Relaxed structures from a DFT study of the reaction (O)2Zr(NEtMe)2* + H2O → (O)2Zr(NEtMe)(OH)* + HNEtMe (co-reactant's ligand exchange; following O-H* + Zr(NEtMe)4 → O-Zr(NEtMe)3* + HNEtMe and then O-H* + O-Zr(NEtMe)3* → (O)2Zr(NEtMe)2* + HNEtMe; the grafted Zr is bonded to four O of the surface) on hydroxylated monoclinic ZrO2(-111), with 4.5 bridging OH per nm²

They can include metastable forms and reference structures, such as a clean host or a free molecule. Learned potentials proposed many of the starting structures, and made any amorphous part.

A slab (C3H19NO79Zr37), relaxed in r2SCAN+rVV10 with the first 45 atoms held:
139
Lattice="11.9703 0 0 -4.9808 11.1149 0 0 0 27.5" pbc="T T F"
H 0.136 2.003 6.001
H 6.455 5.707 6.001
H 0.808 9.414 6
H 7.439 2.71 6.131
H 1.79 6.416 6.131
H -3.862 10.115 6.135
O -0.314 2.757 6.399
O 6.005 6.461 6.4
O 0.357 10.167 6.4
O 7.946 3.331 6.665
O 2.297 7.037 6.664
O -3.355 10.739 6.665
O 10.665 0.424 7.316
O 5.014 4.129 7.315
O -0.636 7.834 7.316
O 4.15 0.677 7.63
O 8.146 0.699 7.563
Zr 9.684 2.355 7.648
O -1.501 4.382 7.631
O 2.496 4.404 7.561
Zr 4.033 6.059 7.648
O -3.154 8.109 7.562
O 4.819 8.087 7.63
Zr -1.617 9.764 7.648
Zr 3.741 2.632 8.046
Zr -1.91 6.337 8.046
Zr 4.411 10.042 8.046
Zr 6.226 0.108 8.101
Zr 0.575 3.813 8.1
Zr 6.894 7.518 8.101
O 1.75 2.014 8.175
O 8.07 5.719 8.178
O 2.42 9.424 8.178
Zr 0.501 0.4 8.405
Zr 6.821 4.106 8.405
Zr 1.17 7.811 8.405
O 5.89 2.14 8.743
O 0.24 5.845 8.743
O 6.559 9.55 8.743
O -0.659 2.231 9.026
O 5.661 5.936 9.027
O 0.01 9.641 9.027
O 8.57 3.07 9.241
O 2.919 6.775 9.241
O -2.731 10.48 9.24
O 3.798 3.016 9.984
O -1.849 6.731 9.986
O 4.469 10.411 9.994
O 6.684 0.197 10.314
O 1.026 3.893 10.325
O 7.364 7.612 10.326
O 0.251 0.309 10.546
O 6.561 4.02 10.546
O 0.908 7.731 10.544
Zr 5.565 2.037 10.842
Zr 6.226 9.435 10.837
Zr -0.112 5.75 10.888
O 4.242 0.472 11.003
O -1.412 4.16 11.017
O 4.916 7.881 11.013
Zr -0.285 2.337 11.163
Zr 6.042 6.054 11.165
Zr 0.401 9.744 11.163
Zr 8.618 3.547 11.26
Zr 2.963 7.269 11.262
Zr -2.664 10.983 11.252
O 9.734 1.719 11.401
O 4.097 5.435 11.42
O -1.557 9.157 11.462
Zr 8.423 0.152 11.593
Zr 2.768 3.873 11.571
Zr -2.816 7.529 11.606
O 1.772 1.872 11.893
O 8.093 5.578 11.892
O 2.453 9.29 11.873
O 7.294 1.984 12.112
O 1.658 5.706 12.089
O -3.992 9.401 12.127
O 4.529 2.881 12.438
O -1.132 6.571 12.465
O 5.253 10.322 12.457
O -0.249 2.778 13.198
O 6.093 6.554 13.19
O 0.466 10.293 13.163
O 8.97 3.63 13.388
O 3.328 7.375 13.392
O -2.338 11.109 13.454
O 8.096 0.043 13.691
O 2.426 3.781 13.669
O -3.164 7.459 13.737
Zr 1.496 1.812 14.045
Zr 7.825 5.471 14.019
Zr 2.173 9.189 14.047
O 0.87 7.586 14.126
Zr -3.59 9.468 14.19
Zr 7.777 2.078 14.326
O 6.574 3.888 14.259
Zr 2.045 5.817 14.295
Zr 4.572 3.321 14.364
Zr 5.266 10.666 14.405
O 0.312 0.16 14.465
Zr -1.096 6.972 14.607
Zr -0.596 11.114 14.722
O 5.824 1.53 14.836
O 9.835 1.508 14.793
Zr -1.369 3.543 14.784
O 0.146 5.165 14.761
O 4.158 5.252 14.797
Zr 4.947 7.246 14.774
O 6.513 8.88 14.838
O 3.295 1.833 15.117
O -2.381 5.406 15.104
O -1.675 9.152 15.058
O 4.008 9.169 15.112
O 1.021 9.857 15.68
O 0.37 2.623 15.771
O 6.687 6.263 15.76
O 8.632 3.11 16.036
O 2.919 6.87 16.007
H 0.869 3.255 16.3
H 7.208 6.891 16.273
H 8.186 3.871 16.426
H 2.505 7.59 16.497
O -0.651 7.251 16.603
O -1.239 10.882 16.889
Zr -0.189 9.039 17.037
H 3.799 0.58 17.398
H 1.343 11.03 18.204
H 1.04 6.288 18.563
N 0.93 9.032 18.763
H 2.669 10.216 19.028
C 1.575 10.315 19.002
H -0.392 6.725 19.486
C 0.699 6.688 19.519
H 2.388 7.982 19.828
C 1.29 8.061 19.777
H 1.258 10.761 19.955
H 0.992 5.997 20.311
H 0.971 8.426 20.767

A slab (C3H19NO79Zr37), relaxed in r2SCAN+rVV10 with the first 45 atoms held:
139
Lattice="11.9703 0 0 -4.9808 11.1149 0 0 0 27.5" pbc="T T F"
H 0.136 2.003 6.001
H 6.455 5.707 6.001
H 0.808 9.414 6
H 7.439 2.71 6.131
H 1.79 6.416 6.131
H -3.862 10.115 6.135
O -0.314 2.757 6.399
O 6.005 6.461 6.4
O 0.357 10.167 6.4
O 7.946 3.331 6.665
O 2.297 7.037 6.664
O -3.355 10.739 6.665
O 10.665 0.424 7.316
O 5.014 4.129 7.315
O -0.636 7.834 7.316
O 4.15 0.677 7.63
O 8.146 0.699 7.563
Zr 9.684 2.355 7.648
O -1.501 4.382 7.631
O 2.496 4.404 7.561
Zr 4.033 6.059 7.648
O -3.154 8.109 7.562
O 4.819 8.087 7.63
Zr -1.617 9.764 7.648
Zr 3.741 2.632 8.046
Zr -1.91 6.337 8.046
Zr 4.411 10.042 8.046
Zr 6.226 0.108 8.101
Zr 0.575 3.813 8.1
Zr 6.894 7.518 8.101
O 1.75 2.014 8.175
O 8.07 5.719 8.178
O 2.42 9.424 8.178
Zr 0.501 0.4 8.405
Zr 6.821 4.106 8.405
Zr 1.17 7.811 8.405
O 5.89 2.14 8.743
O 0.24 5.845 8.743
O 6.559 9.55 8.743
O -0.659 2.231 9.026
O 5.661 5.936 9.027
O 0.01 9.641 9.027
O 8.57 3.07 9.241
O 2.919 6.775 9.241
O -2.731 10.48 9.24
O 3.798 3.027 9.99
O -1.863 6.715 9.982
O 4.471 10.396 9.999
O 6.686 0.189 10.321
O 1.022 3.878 10.317
O 7.355 7.612 10.315
O 6.56 4.016 10.541
O 0.916 7.734 10.54
O 0.256 0.308 10.551
Zr 6.224 9.429 10.841
Zr 5.553 2.042 10.859
Zr -0.108 5.749 10.887
O 4.247 0.482 11.019
O -1.404 4.162 11.068
Zr 6.054 6.041 11.12
O 4.91 7.876 11.052
Zr -0.275 2.329 11.169
Zr 0.406 9.741 11.16
Zr 8.622 3.531 11.253
Zr 2.953 7.241 11.284
Zr -2.662 10.99 11.255
O 9.728 1.707 11.378
O 4.108 5.437 11.441
O -1.57 9.175 11.416
Zr 8.429 0.143 11.596
Zr 2.763 3.877 11.584
Zr -2.803 7.543 11.599
O 1.789 1.886 11.905
O 8.107 5.568 11.872
O 2.474 9.262 11.89
O 7.289 1.973 12.11
O 1.64 5.695 12.064
O -3.986 9.396 12.13
O -1.079 6.696 12.439
O 4.53 2.913 12.468
O 5.27 10.323 12.473
O 6.121 6.569 13.135
O -0.269 2.664 13.202
O 0.442 10.202 13.155
O 8.95 3.595 13.382
O 3.199 7.307 13.508
O -2.342 11.107 13.457
O 8.103 0.027 13.694
O 2.448 3.786 13.702
O -3.173 7.431 13.734
Zr 7.831 5.434 13.997
Zr 1.493 1.792 14.066
Zr 2.177 9.203 14.06
O 6.537 3.911 14.246
Zr -3.54 9.468 14.185
Zr 7.754 2.06 14.324
Zr 4.54 3.355 14.411
O -0.035 5.122 14.442
Zr 1.982 5.73 14.443
Zr 5.283 10.641 14.427
O 0.336 0.14 14.544
Zr -1.18 6.882 14.609
Zr 5.065 7.245 14.661
O 0.893 7.633 14.703
O 9.838 1.469 14.807
O 5.798 1.582 14.781
Zr -1.387 3.498 14.777
O 6.546 8.864 14.799
Zr -0.561 11.111 14.768
O 4.13 5.362 14.969
O -1.61 9.128 15.002
O 3.298 1.812 15.144
O 9.514 5.343 15.134
O 4.035 9.086 15.109
O 1.15 10.072 15.61
O 6.711 6.27 15.724
O 0.414 2.734 15.756
O 8.583 3.054 16.031
H 0.941 3.428 16.189
H 7.257 6.864 16.249
H 8.148 3.818 16.427
O 1.816 5.461 16.429
O -0.887 7.086 16.618
H 0.951 5.715 16.783
Zr 0.084 8.751 16.766
H -2.972 10.043 16.843
N -0.98 10.698 17.075
H 2.169 0.651 17.258
C -2.397 10.764 17.433
H 5.806 0.539 17.509
H 4.387 1.58 17.625
C 4.772 0.576 17.86
O 1.224 8.522 18.336
H -2.576 10.504 18.481
H 1.481 7.812 18.924
C 4.745 0.37 19.37
H 0.1 10.479 19.629
H 3.753 0.534 19.792
H 5.423 1.082 19.845

A slab (C3H19NO79Zr37), relaxed in r2SCAN+rVV10 with the first 45 atoms held:
139
Lattice="11.9703 0 0 -4.9808 11.1149 0 0 0 27.5" pbc="T T F"
H 0.136 2.003 6.001
H 6.455 5.707 6.001
H 0.808 9.414 6
H 7.439 2.71 6.131
H 1.79 6.416 6.131
H -3.862 10.115 6.135
O -0.314 2.757 6.399
O 6.005 6.461 6.4
O 0.357 10.167 6.4
O 7.946 3.331 6.665
O 2.297 7.037 6.664
O -3.355 10.739 6.665
O 10.665 0.424 7.316
O 5.014 4.129 7.315
O -0.636 7.834 7.316
O 4.15 0.677 7.63
O 8.146 0.699 7.563
Zr 9.684 2.355 7.648
O -1.501 4.382 7.631
O 2.496 4.404 7.561
Zr 4.033 6.059 7.648
O -3.154 8.109 7.562
O 4.819 8.087 7.63
Zr -1.617 9.764 7.648
Zr 3.741 2.632 8.046
Zr -1.91 6.337 8.046
Zr 4.411 10.042 8.046
Zr 6.226 0.108 8.101
Zr 0.575 3.813 8.1
Zr 6.894 7.518 8.101
O 1.75 2.014 8.175
O 8.07 5.719 8.178
O 2.42 9.424 8.178
Zr 0.501 0.4 8.405
Zr 6.821 4.106 8.405
Zr 1.17 7.811 8.405
O 5.89 2.14 8.743
O 0.24 5.845 8.743
O 6.559 9.55 8.743
O -0.659 2.231 9.026
O 5.661 5.936 9.027
O 0.01 9.641 9.027
O 8.57 3.07 9.241
O 2.919 6.775 9.241
O -2.731 10.48 9.24
O 3.787 3.012 9.996
O -1.847 6.704 9.987
O 4.475 10.399 9.982
O 6.678 0.2 10.309
O 1.033 3.897 10.331
O 7.347 7.604 10.323
O 0.255 0.314 10.542
O 6.549 4.017 10.543
O 0.912 7.714 10.551
Zr 6.222 9.433 10.83
Zr 5.552 2.046 10.856
Zr -0.098 5.744 10.888
O 4.25 0.471 11.011
O -1.398 4.167 11.061
O 4.913 7.871 11.094
Zr -0.275 2.335 11.172
Zr 6.043 6.041 11.186
Zr 0.395 9.742 11.157
Zr 8.614 3.549 11.25
Zr 2.965 7.22 11.276
Zr -2.658 10.99 11.255
O 9.734 1.729 11.367
O 4.076 5.421 11.414
O -1.565 9.155 11.418
Zr 8.434 0.181 11.546
Zr 2.764 3.852 11.602
Zr -2.823 7.53 11.576
O 2.492 9.265 11.818
O 1.777 1.876 11.897
O 8.111 5.565 11.852
O 7.285 1.996 12.092
O 1.638 5.688 12.149
O -3.988 9.397 12.09
O 5.282 10.369 12.423
O 4.515 2.888 12.482
O -1.081 6.646 12.464
O -0.262 2.692 13.217
O 6.057 6.398 13.212
O 0.451 10.197 13.164
O 8.942 3.599 13.383
O -2.34 11.11 13.438
O 8.104 0.063 13.611
O 3.21 7.304 13.551
O 2.412 3.729 13.721
O -3.219 7.406 13.675
Zr 2.264 9.239 13.938
Zr 7.784 5.415 13.993
Zr 1.523 1.754 14.066
Zr -3.576 9.457 14.133
Zr 7.74 2.055 14.33
O 6.523 3.834 14.294
Zr 4.531 3.27 14.442
Zr 2.029 5.725 14.404
Zr 5.297 10.682 14.375
O 0.338 0.13 14.525
Zr -1.241 6.926 14.553
O 0.861 7.66 14.561
O 0.052 5.138 14.669
O 5.811 1.486 14.841
O 9.811 1.486 14.809
Zr -1.388 3.505 14.777
O 6.518 8.867 14.761
Zr 5.047 7.313 14.903
O -1.683 9.095 14.851
Zr -0.531 10.958 14.858
O 3.997 5.212 15.016
O 4.031 9.219 15.017
O 9.541 5.364 15.104
O 3.302 1.71 15.21
O 1.308 9.954 15.591
O 6.808 6.231 15.702
O 0.363 2.606 15.773
O 8.605 3.084 16.038
H 0.873 3.062 16.447
H 8.158 3.856 16.403
H 7.222 6.601 16.484
O 1.768 6.335 16.638
O -0.894 7.258 16.592
Zr 0.68 8.272 16.573
O 4.418 7.312 16.799
H 1.019 5.776 16.886
N -0.614 10.198 17.101
H 4.193 6.458 17.18
H -2.495 9.277 17.168
H 5.912 0.502 17.42
C -1.916 10.006 17.736
H -2.481 10.947 17.805
C 0.272 10.968 18.001
H 1.961 9.589 18.259
H 4.659 0.499 18.659
H -1.825 9.607 18.757
C 1.138 10.032 18.851
H 0.534 9.241 19.313
H 1.658 10.547 19.661
